Relaxed point defects in In2SnTe (I-42d)

Each is one defect in a periodic cell, named by the atoms that it adds and removes. Nearby atoms may have rearranged, and its site needn't be the most stable one. Unless it was free, the lattice is the bulk crystal's, which may come from another functional.

One interstitial Sn atom (In24Sn13Te12, charge -1, atomic moments summing to 0.6 μB), loosely relaxed in r2SCAN+rVV10:
49
Lattice="3.2829 -9.8488 -6.6565 3.2829 9.8488 -6.6565 9.8488 -3.2829 6.6565" pbc="T T T"
Sn 6.5 3.387 -9.936
Sn 6.439 -3.079 -9.767
In 8.658 -1.887 -8.435
In 4.768 -4.789 -8.271
In 5.144 1.621 -8.274
Sn 5.67 -0.992 -7.527
Te 6.471 -6.63 -6.761
Sn 9.964 -3.612 -6.667
Te 12.883 -0.139 -6.687
Sn 16.324 -3.261 -6.61
Sn 3.62 3.244 -6.556
Te 7.98 -0.449 -5.975
In 4.485 -1.852 -5.06
In 4.657 -8.104 -5
In 8.183 -5.007 -5.045
In 10.986 -1.643 -5.001
In 14.779 -4.776 -4.853
In 8.639 2.046 -4.76
In 4.779 5.13 -4.845
Te 6.582 -9.722 -3.445
Sn 9.799 -6.534 -3.363
Te 6.513 -3.215 -3.425
Te 12.955 -3.097 -3.363
Sn 3.219 -0.008 -3.421
Te 6.552 3.371 -3.264
Sn 9.995 0.199 -3.152
In 11.482 -4.995 -1.751
In 8.207 -1.417 -1.75
In 4.909 1.461 -1.759
In 11.444 -11.596 -1.656
In 8.193 -8.036 -1.65
In 4.923 -4.924 -1.709
In 1.619 -1.417 -1.627
In 8.455 4.883 -1.617
In 11.828 1.471 -1.511
Sn 6.641 -6.355 -0.065
Te 9.911 -3.143 -0.092
Sn 12.756 -6.772 0.005
Te 3.273 -3.204 0.002
Sn 6.556 0.024 -0.048
Te 10.046 3.172 0.091
In 8.176 -4.751 1.592
In 5.069 -1.596 1.645
In 11.655 -1.519 1.624
In 8.035 1.697 1.612
In 11.318 -8.388 1.685
Te 9.827 -6.476 3.333
Sn 6.568 -3.266 3.305
Te 9.782 0.017 3.275

Te in place of one Sn atom (In64Sn31Te33, charge +2), relaxed in r2SCAN+rVV10:
128
Lattice="13.1317 13.1317 0 -13.1317 13.1317 0 0 13.1317 13.313" pbc="T T T"
Sn -6.562 6.572 0.005
Sn 0.005 6.61 0.005
Sn 6.568 6.572 0.003
Te -3.284 9.85 0.006
Te 3.279 9.844 0.003
Sn -6.527 13.136 0.009
Sn 0.002 13.136 0.005
Sn 6.529 13.141 0.007
Te -3.277 16.407 0.001
Te 3.283 16.402 0.004
Te 9.853 16.41 0.027
Sn -0.001 19.66 0.003
Te 3.277 22.98 0.021
Te 0.001 26.261 0.009
In -1.52 4.989 1.656
In -5.055 8.221 1.66
In 1.519 8.227 1.684
In -8.041 11.496 1.658
In -1.51 11.497 1.663
In 5.038 11.484 1.669
In -5.037 14.784 1.676
In 1.511 14.77 1.667
In 8.041 14.775 1.658
In -1.516 18.037 1.678
In 5.057 18.046 1.65
In -8.072 18.067 1.685
In -5.057 21.331 1.69
In 1.523 21.279 1.651
In -11.562 14.928 1.782
In -1.576 24.48 1.78
Sn -6.562 9.854 3.339
Sn -0.007 9.862 3.333
Sn 6.553 9.853 3.329
Te -9.855 13.132 3.292
Te -3.279 13.126 3.332
Te 3.282 13.126 3.331
Te 9.852 13.132 3.301
Sn -6.559 16.419 3.332
Sn 0.005 16.41 3.332
Sn 6.56 16.426 3.336
Te -9.853 19.695 3.34
Te -3.274 19.688 3.335
Te 3.299 19.686 3.329
Te 9.836 19.705 3.339
Sn 13.019 16.46 3.383
Sn 0.111 22.95 3.371
In -1.632 8.339 4.995
In -4.918 11.371 4.992
In 1.646 11.358 4.985
In -8.198 14.919 5.001
In -1.647 14.908 4.985
In 4.922 14.895 4.989
In -11.481 17.927 4.999
In -4.925 17.926 5.003
In 1.639 17.927 4.985
In 8.203 17.928 4.995
In -8.205 21.471 5.007
In -1.649 21.478 4.99
In 4.928 21.474 4.995
In -4.934 24.468 5
In 1.677 24.531 5.038
In -1.675 28.002 5.047
Te 0.001 13.129 6.648
Sn 3.299 16.439 6.644
Te -0.001 19.697 6.645
Sn 9.842 22.972 6.649
Sn 3.28 9.862 6.659
Sn -3.279 16.413 6.659
Sn 9.833 16.434 6.679
Te -6.566 19.692 6.658
Te 6.565 19.696 6.659
Sn -3.273 22.99 6.665
Sn 3.299 22.979 6.674
Te -6.57 26.26 6.663
Te -0.003 26.257 6.673
Te 6.571 26.26 6.665
Sn 3.28 29.546 6.664
Te 0.001 32.822 6.665
In -1.729 11.456 8.284
In -4.787 14.777 8.324
In 1.738 14.811 8.273
In -8.332 18.056 8.318
In -1.789 18.069 8.318
In 4.795 18.066 8.328
In -11.338 21.335 8.322
In -4.796 21.339 8.31
In 1.758 21.346 8.322
In 8.337 21.339 8.322
In -8.337 24.613 8.329
In -1.774 24.618 8.342
In 4.797 24.63 8.332
In -4.797 27.901 8.329
In 1.773 27.912 8.333
In -1.758 31.184 8.336
Sn 3.323 13.25 9.941
Sn 9.815 26.155 9.948
Te 0.004 16.404 10.021
Te 6.578 16.428 9.988
Sn -3.282 19.715 9.987
Sn 3.282 19.713 9.98
Sn 9.844 19.7 9.981
Te -6.558 22.981 9.986
Te 0.002 22.977 9.994
Te 6.56 22.965 9.99
Sn -3.278 26.275 9.989
Sn 3.274 26.263 9.987
Te 0.002 29.539 9.996
Te 6.568 29.531 9.985
Sn 3.286 32.823 9.988
Te 0.005 36.111 10.033
In -1.784 14.708 11.542
In -11.343 24.704 11.543
In -4.931 18.194 11.63
In -8.196 21.204 11.632
In -1.649 21.225 11.65
In -4.908 24.751 11.644
In 4.909 27.778 11.637
In 1.655 31.304 11.648
In 1.638 18.229 11.66
In 4.915 21.208 11.662
In 8.148 24.744 11.671
In 1.639 24.757 11.657
In -8.143 27.787 11.665
In -1.635 27.77 11.656
In -4.911 31.323 11.666
In -1.635 34.299 11.662
Te 3.283 16.407 13.291
Te 9.854 22.977 13.299

Sn in place of one Te atom (In64Sn33Te31, charge -2), relaxed in r2SCAN+rVV10:
128
Lattice="13.1317 13.1317 0 -13.1317 13.1317 0 0 13.1317 13.313" pbc="T T T"
Sn -6.565 6.574 0.001
Sn -0.001 6.576 -0.001
Sn 6.566 6.566 0.002
Sn -6.569 13.136 -0.001
Sn 6.567 13.137 0.002
Te -9.858 16.406 0.016
Te 9.85 16.413 0.004
Sn 0.001 19.702 0.002
Te -3.276 22.974 0.01
Te 3.28 22.979 0.01
Sn -0.003 26.272 0.058
In -1.488 11.498 1.637
In 1.49 14.768 1.641
In -1.49 4.932 1.667
In -5.054 8.224 1.661
In 1.522 8.204 1.664
In -8.085 11.52 1.671
In 5.062 11.479 1.656
In -11.653 14.811 1.735
In -5.064 14.784 1.661
In 8.074 14.766 1.669
In -8.076 18.057 1.668
In -1.521 18.059 1.657
In 5.055 18.051 1.658
In -5.058 21.337 1.669
In 1.49 21.34 1.675
In -1.486 24.591 1.726
Te -3.286 6.573 3.322
Sn -6.577 9.859 3.321
Sn -0.002 9.852 3.321
Te -3.276 13.123 3.315
Te 3.279 13.129 3.315
Te 9.823 13.118 3.309
Sn -6.578 16.411 3.339
Sn 0 16.42 3.321
Sn 6.568 16.424 3.328
Te -9.862 19.675 3.34
Te -3.279 19.697 3.334
Te 3.286 19.684 3.325
Sn -6.565 22.985 3.339
Te 3.284 26.255 3.325
Sn 13.031 16.413 3.396
Sn 0.084 22.996 3.391
In -1.632 8.337 5.001
In -4.93 11.362 4.988
In 1.646 11.353 4.986
In -8.247 14.922 5.002
In -1.646 14.911 4.986
In 4.929 14.904 4.992
In -11.488 17.862 5.013
In -4.925 17.925 4.984
In 1.632 17.929 5
In 8.204 17.936 5.001
In -8.217 21.466 4.984
In -1.653 21.527 5.003
In 4.929 21.466 4.999
In -4.897 24.468 5.004
In 1.576 24.629 5.093
In -1.591 27.884 5.078
Te 6.575 13.13 6.649
Sn 9.88 16.418 6.581
Te -6.569 19.694 6.646
Sn 3.266 22.996 6.59
Te 6.558 26.257 6.649
Sn -3.284 9.854 6.655
Te -0.001 13.126 6.655
Sn -3.283 16.422 6.66
Sn 3.285 16.421 6.656
Te -0.003 19.704 6.662
Te 6.567 19.695 6.664
Sn -9.846 22.986 6.663
Sn -3.272 23.011 6.728
Sn -0.007 26.271 6.65
Sn 3.272 29.523 6.734
Te 0.003 32.819 6.666
In -1.624 24.685 8.226
In 1.621 27.835 8.225
In -1.776 11.489 8.328
In -4.799 14.766 8.31
In 1.777 14.777 8.326
In -8.33 18.062 8.313
In -1.767 18.064 8.324
In 4.801 18.053 8.331
In -11.361 21.337 8.323
In -4.799 21.337 8.306
In 8.341 21.339 8.327
In 1.794 21.374 8.31
In -8.332 24.636 8.319
In 4.744 24.614 8.312
In -4.728 27.916 8.299
In -1.781 31.153 8.316
Sn -3.271 26.178 9.916
Sn 3.278 26.359 9.92
Sn -3.286 13.14 9.99
Te -6.555 16.413 9.992
Te -0.002 16.405 10
Sn -3.284 19.711 9.985
Sn 3.278 19.706 9.974
Te -6.572 22.972 9.99
Te 0.007 22.969 9.997
Te 6.566 22.978 9.984
Sn -9.85 26.268 9.996
Te -6.549 29.53 9.974
Te 0.003 29.55 10.002
Sn -3.276 32.821 9.975
Sn 3.281 32.827 9.99
Te 0.003 36.114 9.999
In -1.621 21.213 11.638
In 4.928 21.201 11.644
In -4.928 24.781 11.638
In 1.682 24.783 11.585
In -1.675 27.741 11.588
In 4.929 27.754 11.642
In -4.926 31.32 11.646
In 1.622 31.318 11.645
In -1.634 14.622 11.672
In -4.916 18.192 11.651
In 1.654 18.196 11.658
In -8.217 21.211 11.652
In 8.207 24.748 11.655
In -11.5 24.779 11.679
In -8.203 27.788 11.651
In -1.651 34.331 11.653
Te -3.281 22.98 13.3
Te 3.283 22.979 13.302
Sn 0.005 26.265 13.26
Te -3.281 29.53 13.3
Te 3.283 29.541 13.304
